Relaxed point defects in SrLi2S2 (Pnma)

Each is one defect in a periodic cell, named by the atoms that it adds and removes. Nearby atoms may have rearranged, and its site needn't be the most stable one. Unless it was free, the lattice is the bulk crystal's, which may come from another functional.

One S vacancy (Li24S23Sr12, charge +2), relaxed in r2SCAN:
59
Lattice="-9.4763 0 0 0 0 -10.218 0 -11.9132 0" pbc="T T T"
S -6.365 -6.995 -10.018
S -6.366 -2.936 -10.019
Li -8.685 -6.953 -9.765
Li -8.685 -2.978 -9.764
Li -8.893 -10.922 -9.594
Li -5.205 -4.965 -9.279
Li -5.02 -8.629 -9.143
Li -5.02 -1.303 -9.143
S -9.366 -4.966 -8.462
S -9.322 -8.964 -8.41
S -9.323 -0.967 -8.41
Sr -2.289 -6.898 -8.313
Sr -2.29 -3.033 -8.313
Sr -2.42 -10.924 -8.182
Sr -7.161 -6.931 -7.042
Sr -7.161 -3 -7.043
S -4.719 -9.005 -6.896
S -4.685 -4.967 -6.937
S -4.719 -0.925 -6.895
Sr -7.21 -10.924 -6.838
Li -0.463 -4.965 -6.083
Li -0.49 -8.938 -6.049
Li -0.489 -0.993 -6.049
Li -3.98 -6.939 -5.652
Li -3.98 -2.993 -5.652
Li -3.988 -10.922 -5.514
S -1.644 -6.949 -5.394
S -1.643 -2.982 -5.395
S -1.645 -10.922 -5.247
S -7.902 -8.915 -4.857
S -7.878 -4.966 -4.871
S -7.9 -1.016 -4.857
Li -5.54 -4.966 -4.663
Li -5.548 -8.915 -4.64
Li -5.547 -1.016 -4.639
Li -9.065 -6.917 -4.173
Li -9.065 -3.013 -4.173
Li -9.025 -10.922 -4.059
S -4.83 -6.954 -3.355
S -4.829 -2.978 -3.356
S -4.918 -10.921 -3.227
Sr -2.381 -8.837 -3.212
Sr -2.384 -4.963 -3.218
Sr -2.381 -1.096 -3.212
Sr -7.112 -8.798 -2.069
Sr -7.112 -1.134 -2.071
Sr -7.115 -4.962 -1.96
S -0.115 -6.965 -1.804
S -0.115 -2.967 -1.802
S -9.237 -10.92 -1.641
Li -3.967 -10.922 -1.103
Li -4.27 -6.933 -1
Li -4.269 -2.999 -1
Li -0.749 -8.95 -0.484
Li -0.794 -4.965 -0.526
Li -0.747 -0.98 -0.485
S -3.126 -4.967 -0.26
S -3.126 -8.97 -0.212
S -3.126 -0.96 -0.213

One S vacancy (Li24S23Sr12), loosely relaxed in r2SCAN:
59
Lattice="-9.4763 0 0 0 0 -10.218 0 -11.9132 0" pbc="T T T"
S -6.359 -6.969 -9.99
S -6.357 -2.963 -9.99
Li -8.48 -10.92 -9.747
Li -8.696 -6.962 -9.744
Li -8.695 -2.971 -9.743
Li -5.252 -9.014 -9.264
Li -5.212 -4.965 -9.266
Li -5.25 -0.918 -9.264
S -9.367 -8.951 -8.433
S -9.4 -4.966 -8.44
S -9.364 -0.98 -8.432
Sr -2.36 -10.922 -8.296
Sr -2.393 -6.963 -8.302
Sr -2.388 -2.968 -8.301
Sr -7.125 -6.96 -7.057
Sr -7.125 -2.973 -7.056
Sr -7.116 -10.921 -6.996
S -4.665 -8.943 -6.897
S -4.665 -4.966 -6.903
S -4.663 -0.989 -6.898
Li -0.463 -8.937 -6.072
Li -0.466 -4.964 -6.078
Li -0.462 -0.994 -6.072
Li -3.947 -10.922 -5.595
Li -3.957 -6.95 -5.598
Li -3.955 -2.981 -5.598
S -1.626 -6.951 -5.358
S -1.624 -2.979 -5.356
S -1.612 -10.922 -5.332
S -7.86 -8.927 -4.867
S -7.861 -4.966 -4.873
S -7.859 -1.003 -4.867
Li -5.52 -8.93 -4.634
Li -5.53 -4.964 -4.633
Li -5.518 -1.001 -4.634
Li -9.027 -6.945 -4.153
Li -9.025 -2.986 -4.152
Li -9.011 -10.922 -4.133
S -4.835 -10.922 -3.322
S -4.819 -6.95 -3.325
S -4.815 -2.98 -3.326
Sr -2.365 -8.941 -3.168
Sr -2.358 -4.964 -3.177
Sr -2.365 -0.991 -3.169
Sr -7.089 -8.94 -1.945
Sr -7.108 -4.964 -1.924
Sr -7.091 -0.994 -1.943
S -9.469 -10.922 -1.76
S -0.094 -6.955 -1.789
S -0.094 -2.975 -1.788
Li -4.339 -10.923 -0.95
Li -4.279 -6.964 -0.955
Li -4.278 -2.969 -0.956
Li -0.774 -8.977 -0.469
Li -0.795 -4.965 -0.482
Li -0.773 -0.954 -0.468
S -3.137 -8.96 -0.236
S -3.131 -4.967 -0.239
S -3.136 -0.971 -0.236

One S vacancy (Li24S23Sr12, charge +1, atomic moments summing to 0.2 μB), loosely relaxed in r2SCAN:
59
Lattice="-9.4763 0 0 0 0 -10.218 0 -11.9132 0" pbc="T T T"
S -6.359 -6.981 -10
S -6.359 -2.951 -9.999
Li -8.69 -6.957 -9.753
Li -8.69 -2.976 -9.754
Li -8.644 -10.922 -9.686
Li -5.207 -4.965 -9.269
Li -5.157 -8.856 -9.215
Li -5.156 -1.076 -9.215
S -9.344 -8.962 -8.426
S -9.39 -4.965 -8.449
S -9.342 -0.971 -8.426
Sr -2.361 -10.926 -8.25
Sr -2.354 -6.927 -8.31
Sr -2.352 -3.002 -8.31
Sr -7.141 -6.943 -7.049
Sr -7.141 -2.989 -7.049
Sr -7.145 -10.923 -6.944
S -4.68 -8.966 -6.898
S -4.666 -4.964 -6.917
S -4.681 -0.964 -6.898
Li -0.473 -8.936 -6.061
Li -0.466 -4.965 -6.082
Li -0.474 -0.995 -6.061
Li -3.965 -10.922 -5.565
Li -3.969 -6.944 -5.62
Li -3.968 -2.986 -5.621
S -1.637 -6.95 -5.376
S -1.635 -2.981 -5.375
S -1.628 -10.921 -5.298
S -7.878 -8.922 -4.86
S -7.872 -4.965 -4.872
S -7.877 -1.009 -4.862
Li -5.532 -8.92 -4.637
Li -5.537 -4.964 -4.648
Li -5.531 -1.01 -4.637
Li -9.047 -6.931 -4.162
Li -9.047 -2.999 -4.161
Li -9.021 -10.922 -4.105
S -4.878 -10.921 -3.281
S -4.825 -6.952 -3.337
S -4.822 -2.978 -3.338
Sr -2.37 -8.903 -3.183
Sr -2.373 -4.966 -3.191
Sr -2.37 -1.026 -3.184
Sr -7.1 -8.886 -1.984
Sr -7.101 -1.048 -1.986
Sr -7.11 -4.964 -1.943
S -0.102 -6.962 -1.796
S -0.105 -2.97 -1.796
S -9.38 -10.922 -1.716
Li -4.187 -10.923 -1.008
Li -4.273 -6.951 -0.971
Li -4.274 -2.981 -0.972
Li -0.763 -8.968 -0.475
Li -0.795 -4.966 -0.503
Li -0.762 -0.963 -0.476
S -3.131 -8.966 -0.219
S -3.128 -4.966 -0.246
S -3.13 -0.966 -0.221
